Relaxed crystal structures

K3NS2O6·H2O (P-1), relaxed in r2SCAN:
{"group": "P-1", "cell": {"a": 6.727, "b": 7.881, "c": 8.194, "alpha": 98.49, "beta": 91.01, "gamma": 103.4}, "sites": [["K", "2i", 0.1692, 0.169, 0.4255], ["K", "2i", 0.1839, 0.5537, 0.7601], ["K", "2i", 0.2965, 0.1516, 0.9342], ["N", "2i", 0.2525, 0.6229, 0.1243], ["H", "2i", 0.2719, 0.7962, 0.5253], ["H", "2i", 0.4048, 0.9503, 0.6507], ["S", "2i", 0.1842, 0.8066, 0.1475], ["S", "2i", 0.3547, 0.5611, 0.2777], ["O", "2i", 0.0239, 0.808, 0.2686], ["O", "2i", 0.103, 0.8163, 0.9823], ["O", "2i", 0.2162, 0.5541, 0.4167], ["O", "2i", 0.2652, 0.897, 0.6075], ["O", "2i", 0.3609, 0.9587, 0.1999], ["O", "2i", 0.3805, 0.3838, 0.2141], ["O", "2i", 0.4458, 0.317, 0.6698]]}

K8Sb2Se (Immm), relaxed in r2SCAN:
{"group": "Immm", "cell": {"a": 5.94, "b": 7.947, "c": 18.017}, "sites": [["K", "4g", 0, 0.2603, 0], ["K", "4i", 0, 0, 0.1996], ["K", "8l", 0, 0.2454, 0.3573], ["Sb", "4j", 0.5, 0, 0.324], ["Se", "2b", 0, 0.5, 0.5]]}

K8Sb2Se (P3m1), relaxed in r2SCAN:
{"group": "P3m1", "cell": {"a": 5.865, "c": 14.268}, "sites": [["Se", "1a", 0, 0, 0], ["Sb", "1b", "1/3", "2/3", 0.3043], ["Sb", "1c", "2/3", "1/3", 0.6538], ["K", "1a", 0, 0, 0.2353], ["K", "1a", 0, 0, 0.7618], ["K", "1a", 0, 0, 0.5056], ["K", "1b", "1/3", "2/3", 0.0434], ["K", "1b", "1/3", "2/3", 0.6081], ["K", "1c", "2/3", "1/3", 0.409], ["K", "1c", "2/3", "1/3", 0.8952], ["K", "1c", "2/3", "1/3", 0.1685]]}
